Relaxed structures: P63/mmc Ti(10-11) on I-42d MgSiAs2(100)

4 cells of Ti(10-11) on 1 of MgSiAs2(100), with [1-210] along [010]; the film is strained by +0.9% and +0.7% in the plane and −1.0% along its normal. The learned potential PET-MAD placed the film on the substrate, for up to three pairs of terminations. DFT then relaxed up to 6 Å on each side of the interface, with the rest of the substrate held and the rest of the film rigid, and the same atoms of each slab alone.

The interface (As32Mg16Si16Ti48), relaxed in r2SCAN+rVV10:
112
Lattice="5.9008 0 0 0 10.6697 0 0 0 50.4" pbc="T T F"
Si 5.177 6.379 7.548
As 2.056 1.557 9.031
As 5.108 4.639 9.041
Mg 0.408 10.383 9.149
As 0.957 6.448 9.258
As 4.189 9.03 9.333
Si 2.952 0.053 10.584
Mg 0.185 2.61 10.58
Mg 3.007 5.276 10.581
Si 5.774 7.956 10.771
As 1.447 9.343 11.888
As 4.251 1.348 12.107
As 4.557 6.618 12.223
As 1.49 4.01 12.343
Mg 0 0 13.617
Si 2.95 2.667 13.617
Si 0 5.335 13.617
Mg 2.95 8.002 13.617
As 4.426 4.001 14.88
As 1.688 1.334 15.093
As 1.262 6.669 15.093
As 4.426 9.336 15.305
Si 2.95 0 16.568
Mg 0 2.667 16.568
Mg 2.95 5.335 16.568
Si 0 8.002 16.568
As 1.475 9.336 17.83
As 4.213 1.334 18.043
As 4.638 6.669 18.043
As 1.475 4.001 18.256
Mg 0 0 19.518
Si 2.95 2.667 19.518
Si 0 5.335 19.518
Mg 2.95 8.002 19.518
As 4.426 4.001 20.781
As 1.688 1.334 20.993
As 1.262 6.669 20.993
As 4.426 9.336 21.206
Si 2.95 0 22.469
Mg 0 2.667 22.469
Mg 2.95 5.335 22.469
Si 0 8.002 22.469
As 1.475 9.336 23.731
As 4.213 1.334 23.944
As 4.638 6.669 23.944
As 1.475 4.001 24.157
Mg 0 0 25.419
Si 2.95 2.667 25.419
Si 0 5.335 25.419
Mg 2.95 8.002 25.419
As 4.441 3.974 26.661
As 1.72 1.333 26.945
As 1.224 6.717 26.933
As 4.321 9.45 27.095
Mg 2.722 5.013 28.256
Si 5.591 7.922 28.316
Mg 0.038 2.704 28.368
Si 2.993 0.12 28.593
Mg 2.663 8.101 29.471
As 4.535 6.301 29.63
As 4.208 1.65 30.036
As 1.394 4.073 30.209
As 0.383 9.024 30.278
Si 1.205 1.672 30.866
Ti 2.595 10.452 31.195
Ti 5.353 0.144 31.733
Ti 3.039 5.618 31.667
Ti 0.116 5.756 31.668
Ti 3.018 2.896 32.045
Ti 4.336 8.184 31.952
Ti 5.704 3.162 32.195
Ti 1.5 8.087 32.298
Ti 1.387 1.358 33.646
Ti 4.407 1.438 33.984
Ti 5.794 6.733 34.05
Ti 2.92 6.759 34.066
Ti 3.046 9.637 34.127
Ti 1.462 4.255 34.2
Ti 4.328 4.317 34.208
Ti 5.891 9.617 34.235
Ti 2.903 2.632 36.048
Ti 5.859 2.661 36.032
Ti 1.471 8.041 36.065
Ti 4.399 8.008 36.139
Ti 1.451 0.192 36.461
Ti 4.402 0.192 36.461
Ti 2.927 5.527 36.461
Ti 5.877 5.527 36.461
Ti 1.452 3.874 38.279
Ti 4.402 3.874 38.279
Ti 2.927 9.209 38.279
Ti 5.877 9.209 38.279
Ti 2.925 1.421 38.667
Ti 5.875 1.421 38.667
Ti 1.45 6.756 38.667
Ti 4.4 6.756 38.667
Ti 2.922 5.101 40.465
Ti 5.873 5.101 40.465
Ti 1.447 10.435 40.465
Ti 4.397 10.435 40.465
Ti 1.451 2.681 40.907
Ti 4.402 2.681 40.907
Ti 2.927 8.016 40.907
Ti 5.877 8.016 40.907
Ti 2.915 0.93 42.518
Ti 5.865 0.93 42.518
Ti 1.44 6.265 42.518
Ti 4.39 6.265 42.518
Ti 2.917 3.815 42.918
Ti 5.868 3.815 42.918
Ti 1.442 9.15 42.918
Ti 4.393 9.15 42.918

The strained slab of P63/mmc Ti(10-11) alone (Ti48), relaxed in r2SCAN+rVV10:
48
Lattice="5.9008 0 0 0 10.6697 0 0 0 25.6" pbc="T T F"
Ti 2.924 0.166 7.188
Ti 5.875 0.166 7.188
Ti 1.449 5.501 7.188
Ti 4.399 5.501 7.188
Ti 2.926 3.119 7.596
Ti 5.877 3.119 7.596
Ti 1.451 8.453 7.596
Ti 4.401 8.453 7.596
Ti 1.449 1.353 9.286
Ti 4.4 1.353 9.286
Ti 2.925 6.688 9.286
Ti 5.875 6.688 9.286
Ti 1.452 4.267 9.686
Ti 4.402 4.267 9.686
Ti 2.927 9.602 9.686
Ti 5.878 9.602 9.686
Ti 2.926 2.643 11.51
Ti 5.877 2.643 11.51
Ti 1.451 7.978 11.51
Ti 4.402 7.978 11.51
Ti 1.452 0.194 11.889
Ti 4.403 0.194 11.889
Ti 2.928 5.529 11.889
Ti 5.878 5.529 11.889
Ti 1.453 3.876 13.707
Ti 4.403 3.876 13.707
Ti 2.928 9.211 13.707
Ti 5.878 9.211 13.707
Ti 2.926 1.423 14.095
Ti 5.877 1.423 14.095
Ti 1.451 6.758 14.095
Ti 4.401 6.758 14.095
Ti 2.923 5.102 15.893
Ti 5.874 5.102 15.893
Ti 1.448 10.437 15.893
Ti 4.399 10.437 15.893
Ti 1.452 2.683 16.335
Ti 4.403 2.683 16.335
Ti 2.928 8.018 16.335
Ti 5.878 8.018 16.335
Ti 2.916 0.932 17.946
Ti 5.867 0.932 17.946
Ti 1.441 6.267 17.946
Ti 4.391 6.267 17.946
Ti 2.918 3.817 18.346
Ti 5.869 3.817 18.346
Ti 1.443 9.152 18.346
Ti 4.394 9.152 18.346

The interface (As32Mg16Si16Ti48), relaxed in r2SCAN+rVV10:
112
Lattice="5.9008 0 0 0 10.6697 0 0 0 50.4" pbc="T T F"
As 1.778 7.578 7.475
As 3.775 9.164 7.729
Si 5.88 8.213 9.043
Si 2.552 0.045 9.099
Mg 2.563 5.86 9.236
Mg 0.601 1.802 9.417
As 4.123 1.326 10.387
As 4.724 6.591 10.384
As 1.255 9.426 10.608
As 1.462 3.968 10.673
Si 2.983 2.676 11.96
Si 5.893 5.321 11.978
Mg 2.996 7.977 11.964
Mg 5.717 0.164 12.13
As 4.426 4.001 13.253
As 1.688 1.334 13.465
As 1.262 6.669 13.465
As 4.426 9.336 13.678
Si 2.95 0 14.941
Mg 0 2.667 14.941
Mg 2.95 5.335 14.941
Si 0 8.002 14.941
As 1.475 9.336 16.203
As 4.213 1.334 16.416
As 4.638 6.669 16.416
As 1.475 4.001 16.629
Mg 0 0 17.891
Si 2.95 2.667 17.891
Si 0 5.335 17.891
Mg 2.95 8.002 17.891
As 4.426 4.001 19.153
As 1.688 1.334 19.366
As 1.262 6.669 19.366
As 4.426 9.336 19.579
Si 2.95 0 20.841
Mg 0 2.667 20.841
Mg 2.95 5.335 20.841
Si 0 8.002 20.841
As 1.475 9.336 22.104
As 4.213 1.334 22.317
As 4.638 6.669 22.317
As 1.475 4.001 22.529
Mg 0 0 23.792
Si 2.95 2.667 23.792
Si 0 5.335 23.792
Mg 2.95 8.002 23.792
As 4.426 4.001 25.054
As 1.688 1.334 25.267
As 1.262 6.669 25.267
As 4.41 9.325 25.397
Mg 3.174 5.557 26.738
Si 5.87 8.027 26.668
Si 2.965 10.629 26.687
Mg 5.865 2.643 26.81
As 1.438 9.336 27.872
As 1.642 4.085 28.212
As 4.285 1.108 28.273
As 4.828 6.827 28.412
Si 2.766 2.516 29.524
Mg 2.5 7.669 29.536
Mg 5.404 9.705 29.623
As 4.853 3.581 30.161
Si 1.372 4.995 30.374
Ti 5.268 6.664 30.952
As 2.477 10.323 30.963
Ti 4.21 1.398 31.572
Ti 1.059 1.623 31.565
Ti 2.799 3.701 32.146
Ti 2.449 6.508 32.101
Ti 4.043 8.835 32.217
Ti 0.934 8.855 32.211
Ti 5.753 4.136 32.352
Ti 2.631 0.212 33.703
Ti 5.553 10.656 33.864
Ti 4.024 5.404 34.058
Ti 5.561 7.594 34.126
Ti 1.302 5.366 34.151
Ti 1.188 2.461 34.274
Ti 4.217 2.498 34.261
Ti 2.566 7.965 34.402
Ti 5.624 4.125 36.12
Ti 1.092 9.495 36.069
Ti 4.141 9.482 36.075
Ti 2.675 4.082 36.206
Ti 2.65 1.244 36.516
Ti 5.6 1.244 36.516
Ti 1.175 6.579 36.516
Ti 4.125 6.579 36.516
Ti 1.175 2.897 38.334
Ti 4.125 2.897 38.334
Ti 2.65 8.232 38.334
Ti 5.601 8.232 38.334
Ti 1.173 0.016 38.721
Ti 4.123 0.016 38.721
Ti 2.648 5.35 38.721
Ti 5.599 5.35 38.721
Ti 2.646 1.671 40.52
Ti 5.596 1.671 40.52
Ti 1.17 7.006 40.52
Ti 4.121 7.006 40.52
Ti 1.175 4.091 40.962
Ti 4.125 4.091 40.962
Ti 2.65 9.425 40.962
Ti 5.6 9.425 40.962
Ti 1.163 0.507 42.573
Ti 4.114 0.507 42.573
Ti 2.638 5.841 42.573
Ti 5.589 5.841 42.573
Ti 2.641 2.957 42.973
Ti 5.591 2.957 42.973
Ti 1.165 8.291 42.973
Ti 4.116 8.291 42.973
